Relaxed structures: TiNb11

A uniaxial stress strained TiNb11 along [100]. Positive strain is tensile. Indices refer to the conventional cell of the ordered crystal (Cmmm). On the cubic axes of the simpler crystal in which Ti and Nb aren't told apart, [100] is of the type <110>. The atoms and the rest of the lattice relaxed, so that the only stress is the imposed one.

TiNb11 (Cmmm), relaxed in PBEsol (doubtful: the k-mesh, or the interpolation on it, may be too coarse):
{"group": "Cmmm", "cell": {"a": 4.644, "b": 13.784, "c": 6.533}, "sites": [["Nb", "2d", 0, 0, 0.5], ["Nb", "4i", 0, 0.3365, 0], ["Nb", "4j", 0, 0.3337, 0.5], ["Nb", "4l", 0, 0.5, 0.2528], ["Nb", "8n", 0, 0.168, 0.2499], ["Ti", "2a", 0, 0, 0]]}

TiNb11 (Cmmm), relaxed in HSE06 (doubtful: the k-mesh, or the interpolation on it, may be too coarse):
{"group": "Cmmm", "cell": {"a": 4.627, "b": 14.024, "c": 6.571}, "sites": [["Nb", "2d", 0, 0, 0.5], ["Nb", "4i", 0, 0.3388, 0], ["Nb", "4j", 0, 0.3348, 0.5], ["Nb", "4l", 0, 0.5, 0.2553], ["Nb", "8n", 0, 0.1687, 0.2497], ["Ti", "2a", 0, 0, 0]]}

TiNb11 (Cmmm), relaxed in HISS (doubtful: the k-mesh, or the interpolation on it, may be too coarse):
{"group": "Cmmm", "cell": {"a": 4.614, "b": 14.04, "c": 6.608}, "sites": [["Nb", "2d", 0, 0, 0.5], ["Nb", "4i", 0, 0.3397, 0], ["Nb", "4j", 0, 0.3355, 0.5], ["Nb", "4l", 0, 0.5, 0.2579], ["Nb", "8n", 0, 0.1692, 0.2496], ["Ti", "2a", 0, 0, 0]]}

TiNb11 (Cmmm), -1% uniaxial strain along [100], relaxed in r2SCAN (doubtful: the k-mesh, or the interpolation on it, may be too coarse):
{"group": "Cmmm", "cell": {"a": 4.62, "b": 14.093, "c": 6.604}, "sites": [["Nb", "2d", 0, 0, 0.5], ["Nb", "4i", 0, 0.3374, 0], ["Nb", "4j", 0, 0.3341, 0.5], ["Nb", "4l", 0, 0.5, 0.2537], ["Nb", "8n", 0, 0.1682, 0.2499], ["Ti", "2a", 0, 0, 0]]}

TiNb11 (Cmmm), -1% uniaxial strain along [100], relaxed in PBEsol (doubtful: the k-mesh, or the interpolation on it, may be too coarse):
{"group": "Cmmm", "cell": {"a": 4.597, "b": 13.888, "c": 6.542}, "sites": [["Nb", "2d", 0, 0, 0.5], ["Nb", "4i", 0, 0.3367, 0], ["Nb", "4j", 0, 0.3338, 0.5], ["Nb", "4l", 0, 0.5, 0.2527], ["Nb", "8n", 0, 0.1679, 0.25], ["Ti", "2a", 0, 0, 0]]}

TiNb11 (Cmmm), -1% uniaxial strain along [100], relaxed in HSE06 (doubtful: the k-mesh, or the interpolation on it, may be too coarse):
{"group": "Cmmm", "cell": {"a": 4.579, "b": 14.118, "c": 6.584}, "sites": [["Nb", "2d", 0, 0, 0.5], ["Nb", "4i", 0, 0.3392, 0], ["Nb", "4j", 0, 0.3354, 0.5], ["Nb", "4l", 0, 0.5, 0.2547], ["Nb", "8n", 0, 0.1685, 0.25], ["Ti", "2a", 0, 0, 0]]}

TiNb11 (Cmmm), -2% uniaxial strain along [100], relaxed in r2SCAN (doubtful: the k-mesh, or the interpolation on it, may be too coarse):
{"group": "Cmmm", "cell": {"a": 4.574, "b": 14.191, "c": 6.621}, "sites": [["Nb", "2d", 0, 0, 0.5], ["Nb", "4i", 0, 0.3375, 0], ["Nb", "4j", 0, 0.3344, 0.5], ["Nb", "4l", 0, 0.5, 0.2536], ["Nb", "8n", 0, 0.168, 0.2499], ["Ti", "2a", 0, 0, 0]]}

TiNb11 (Cmmm), -2% uniaxial strain along [100], relaxed in PBEsol (doubtful: the k-mesh, or the interpolation on it, may be too coarse):
{"group": "Cmmm", "cell": {"a": 4.551, "b": 14.001, "c": 6.552}, "sites": [["Nb", "2d", 0, 0, 0.5], ["Nb", "4i", 0, 0.3368, 0], ["Nb", "4j", 0, 0.3341, 0.5], ["Nb", "4l", 0, 0.5, 0.2527], ["Nb", "8n", 0, 0.1679, 0.25], ["Ti", "2a", 0, 0, 0]]}

TiNb11 (Cmmm), -2% uniaxial strain along [100], relaxed in HSE06 (doubtful: the k-mesh, or the interpolation on it, may be too coarse):
{"group": "Cmmm", "cell": {"a": 4.533, "b": 14.197, "c": 6.61}, "sites": [["Nb", "2d", 0, 0, 0.5], ["Nb", "4i", 0, 0.3394, 0], ["Nb", "4j", 0, 0.3358, 0.5], ["Nb", "4l", 0, 0.5, 0.2547], ["Nb", "8n", 0, 0.1686, 0.25], ["Ti", "2a", 0, 0, 0]]}

TiNb11 (Cmmm), -3% uniaxial strain along [100], relaxed in r2SCAN (doubtful: the k-mesh, or the interpolation on it, may be too coarse):
{"group": "Cmmm", "cell": {"a": 4.527, "b": 14.289, "c": 6.642}, "sites": [["Nb", "2d", 0, 0, 0.5], ["Nb", "4i", 0, 0.3376, 0], ["Nb", "4j", 0, 0.3346, 0.5], ["Nb", "4l", 0, 0.5, 0.2537], ["Nb", "8n", 0, 0.168, 0.2499], ["Ti", "2a", 0, 0, 0]]}

TiNb11 (Cmmm), -3% uniaxial strain along [100], relaxed in PBEsol (doubtful: the k-mesh, or the interpolation on it, may be too coarse):
{"group": "Cmmm", "cell": {"a": 4.504, "b": 14.114, "c": 6.564}, "sites": [["Nb", "2d", 0, 0, 0.5], ["Nb", "4i", 0, 0.3369, 0], ["Nb", "4j", 0, 0.3343, 0.5], ["Nb", "4l", 0, 0.5, 0.2527], ["Nb", "8n", 0, 0.1678, 0.25], ["Ti", "2a", 0, 0, 0]]}

TiNb11 (Cmmm), -3% uniaxial strain along [100], relaxed in HSE06 (doubtful: the k-mesh, or the interpolation on it, may be too coarse):
{"group": "Cmmm", "cell": {"a": 4.486, "b": 14.325, "c": 6.634}, "sites": [["Nb", "2d", 0, 0, 0.5], ["Nb", "4i", 0, 0.3393, 0], ["Nb", "4j", 0, 0.336, 0.5], ["Nb", "4l", 0, 0.5, 0.2553], ["Nb", "8n", 0, 0.1688, 0.2497], ["Ti", "2a", 0, 0, 0]]}

TiNb11 (Cmmm), -3% uniaxial strain along [100], relaxed in HISS (doubtful: the k-mesh, or the interpolation on it, may be too coarse):
{"group": "Cmmm", "cell": {"a": 4.476, "b": 14.331, "c": 6.671}, "sites": [["Nb", "2d", 0, 0, 0.5], ["Nb", "4i", 0, 0.34, 0], ["Nb", "4j", 0, 0.3363, 0.5], ["Nb", "4l", 0, 0.5, 0.2581], ["Nb", "8n", 0, 0.1697, 0.2491], ["Ti", "2a", 0, 0, 0]]}

TiNb11 (Cmmm), -3% uniaxial strain along [100], other dimensions held, relaxed in r2SCAN (doubtful: the k-mesh, or the interpolation on it, may be too coarse):
{"group": "Cmmm", "cell": {"a": 4.527, "b": 13.993, "c": 6.594}, "sites": [["Nb", "2d", 0, 0, 0.5], ["Nb", "4i", 0, 0.3374, 0], ["Nb", "4j", 0, 0.3342, 0.5], ["Nb", "4l", 0, 0.5, 0.2532], ["Nb", "8n", 0, 0.168, 0.2498], ["Ti", "2a", 0, 0, 0]]}

TiNb11 (Cmmm), -3% uniaxial strain along [100], other dimensions held, relaxed in PBEsol (doubtful: the k-mesh, or the interpolation on it, may be too coarse):
{"group": "Cmmm", "cell": {"a": 4.504, "b": 13.784, "c": 6.533}, "sites": [["Nb", "2d", 0, 0, 0.5], ["Nb", "4i", 0, 0.3367, 0], ["Nb", "4j", 0, 0.3339, 0.5], ["Nb", "4l", 0, 0.5, 0.2523], ["Nb", "8n", 0, 0.1677, 0.2498], ["Ti", "2a", 0, 0, 0]]}

TiNb11 (Cmmm), -3% uniaxial strain along [100], other dimensions held, relaxed in HSE06 (doubtful: the k-mesh, or the interpolation on it, may be too coarse):
{"group": "Cmmm", "cell": {"a": 4.486, "b": 14.035, "c": 6.567}, "sites": [["Nb", "2d", 0, 0, 0.5], ["Nb", "4i", 0, 0.339, 0], ["Nb", "4j", 0, 0.3355, 0.5], ["Nb", "4l", 0, 0.5, 0.2542], ["Nb", "8n", 0, 0.1685, 0.2498], ["Ti", "2a", 0, 0, 0]]}
